Relaxed structures from a DFT study of atomic P adsorbed on Si-terminated MnP-type RhSi(011) (axes b < a < c)

They can include metastable forms and reference structures, such as a clean host or a free molecule. Learned potentials proposed many of the starting structures, and made any amorphous part.

A slab (PRh48Si48), relaxed in rev-vdW-DF2 with the first 48 atoms held:
97
Lattice="13.2151 0 0 -5.5688 11.9845 0 0 0 22.5" pbc="T T F"
Si 12.645 1.027 6
Si 5.431 1.414 6
Si 7.949 4.023 6
Si 0.735 4.41 6
Si 3.253 7.019 6
Si 9.255 7.406 6
Si -1.443 10.016 6
Si 4.559 10.403 6
Rh 10.353 0.718 6.726
Rh 1.421 2.201 6.726
Rh 5.657 3.714 6.726
Rh 9.94 5.197 6.726
Rh 0.961 6.71 6.726
Rh 5.244 8.194 6.726
Rh -3.735 9.707 6.726
Rh 0.548 11.19 6.726
Rh 3.475 0.243 6.992
Rh 7.711 1.756 6.992
Rh -1.221 3.239 6.992
Rh 3.015 4.752 6.992
Rh 7.298 6.235 6.992
Rh -1.681 7.748 6.992
Rh 2.602 9.231 6.992
Rh 6.838 10.744 6.992
Si 3.701 2.543 7.718
Si 9.702 2.93 7.718
Si -0.995 5.539 7.718
Si 5.006 5.926 7.718
Si 7.524 8.535 7.718
Si 0.31 8.922 7.718
Si 2.828 11.531 7.718
Si -4.386 11.918 7.718
Si 0.161 2.173 8.795
Si 6.162 2.559 8.795
Si 8.68 5.169 8.795
Si 1.466 5.556 8.795
Si 3.984 8.165 8.795
Si -3.23 8.552 8.795
Si -0.712 11.161 8.795
Si 5.289 11.548 8.795
Rh 6.848 0.35 9.521
Rh 11.084 1.863 9.521
Rh 2.152 3.346 9.521
Rh 6.388 4.859 9.521
Rh -2.544 6.343 9.521
Rh 1.692 7.856 9.521
Rh 5.975 9.339 9.521
Rh -3.004 10.852 9.521
Rh 4.226 1.395 9.736
Rh 8.439 2.923 9.729
Rh -0.476 4.387 9.737
Rh 3.745 5.916 9.732
Rh 8.047 7.387 9.734
Rh -0.942 8.92 9.745
Rh 3.356 10.39 9.739
Rh 7.566 11.908 9.734
Si 9.139 0.716 10.453
Si 1.93 1.082 10.477
Si 4.426 3.705 10.475
Si 10.457 4.07 10.472
Si -0.264 6.698 10.483
Si 5.754 7.073 10.479
Si 8.248 9.698 10.483
Si 1.069 10.064 10.494
Si 7.003 3.789 11.633
Si 5.628 0.428 11.675
Si 11.668 0.785 11.666
Si 0.912 3.451 11.664
Si 9.441 6.455 11.665
Si 2.306 6.778 11.663
Si 4.733 9.441 11.663
Si -2.392 9.776 11.662
Rh 7.697 1.576 12.193
Rh 3.314 0.158 12.261
Rh -1.384 3.143 12.274
Rh 3.012 4.565 12.259
Rh 7.141 6.153 12.259
Rh -1.681 7.567 12.264
Rh 2.433 9.127 12.275
Rh 6.827 10.566 12.264
Rh 0.706 1.158 12.485
Rh 5.011 2.624 12.484
Rh 9.232 4.145 12.464
Rh 0.313 5.622 12.502
Rh 4.541 7.144 12.496
Rh 8.832 8.628 12.5
Rh -0.166 10.143 12.509
Rh 4.082 11.604 12.47
Si 2.708 2.333 13.035
Si 5.242 4.932 13.035
Si -1.994 5.328 13.043
Si 6.531 8.328 13.04
Si -4.158 10.935 13.043
Si 9.953 1.942 13.147
Si 0.548 7.917 13.066
Si 1.813 11.243 13.199
P 8.41 0.818 14.454

A slab (PRh48Si48), relaxed in rev-vdW-DF2 with the first 48 atoms held:
97
Lattice="13.2151 0 0 -5.5688 11.9845 0 0 0 22.5" pbc="T T F"
Si 12.645 1.027 6
Si 5.431 1.414 6
Si 7.949 4.023 6
Si 0.735 4.41 6
Si 3.253 7.019 6
Si 9.255 7.406 6
Si -1.443 10.016 6
Si 4.559 10.403 6
Rh 10.353 0.718 6.726
Rh 1.421 2.201 6.726
Rh 5.657 3.714 6.726
Rh 9.94 5.197 6.726
Rh 0.961 6.71 6.726
Rh 5.244 8.194 6.726
Rh -3.735 9.707 6.726
Rh 0.548 11.19 6.726
Rh 3.475 0.243 6.992
Rh 7.711 1.756 6.992
Rh -1.221 3.239 6.992
Rh 3.015 4.752 6.992
Rh 7.298 6.235 6.992
Rh -1.681 7.748 6.992
Rh 2.602 9.231 6.992
Rh 6.838 10.744 6.992
Si 3.701 2.543 7.718
Si 9.702 2.93 7.718
Si -0.995 5.539 7.718
Si 5.006 5.926 7.718
Si 7.524 8.535 7.718
Si 0.31 8.922 7.718
Si 2.828 11.531 7.718
Si -4.386 11.918 7.718
Si 0.161 2.173 8.795
Si 6.162 2.559 8.795
Si 8.68 5.169 8.795
Si 1.466 5.556 8.795
Si 3.984 8.165 8.795
Si -3.23 8.552 8.795
Si -0.712 11.161 8.795
Si 5.289 11.548 8.795
Rh 6.848 0.35 9.521
Rh 11.084 1.863 9.521
Rh 2.152 3.346 9.521
Rh 6.388 4.859 9.521
Rh -2.544 6.343 9.521
Rh 1.692 7.856 9.521
Rh 5.975 9.339 9.521
Rh -3.004 10.852 9.521
Rh 8.445 2.921 9.741
Rh -0.473 4.397 9.741
Rh 3.748 5.914 9.736
Rh 3.345 10.385 9.738
Rh 7.573 11.909 9.737
Rh 4.223 1.399 9.75
Rh 8.068 7.423 9.772
Rh -0.956 8.88 9.753
Si 9.131 0.707 10.487
Si 1.923 1.099 10.499
Si 4.428 3.711 10.488
Si 10.457 4.083 10.488
Si -0.271 6.688 10.508
Si 5.757 7.084 10.484
Si 8.231 9.719 10.511
Si 1.039 10.074 10.507
Si -2.345 9.802 11.491
Si 2.334 6.798 11.644
Si 5.631 0.475 11.663
Si 11.733 0.794 11.68
Si 0.935 3.481 11.668
Si 7.029 3.808 11.666
Si 9.492 6.454 11.652
Si 4.763 9.472 11.663
Rh 3.336 0.16 12.277
Rh 7.717 1.585 12.277
Rh -1.361 3.179 12.28
Rh 3.024 4.598 12.284
Rh 7.165 6.191 12.275
Rh 2.425 9.195 12.27
Rh 6.883 10.565 12.327
Rh 0.747 1.182 12.533
Rh 5.028 2.656 12.506
Rh 9.255 4.177 12.51
Rh 0.311 5.67 12.533
Rh 4.552 7.186 12.509
Rh -1.701 7.628 12.515
Rh 8.924 8.62 12.545
Rh 4.15 11.633 12.511
Rh -0.209 10.152 12.67
Si 9.954 1.956 13.036
Si 5.261 4.969 13.035
Si 2.732 2.361 13.062
Si -1.975 5.329 13.129
Si 0.634 7.934 13.083
Si 6.562 8.346 13.069
Si 1.839 11.355 13.095
Si -4.16 10.992 13.194
P -2.357 9.573 13.894
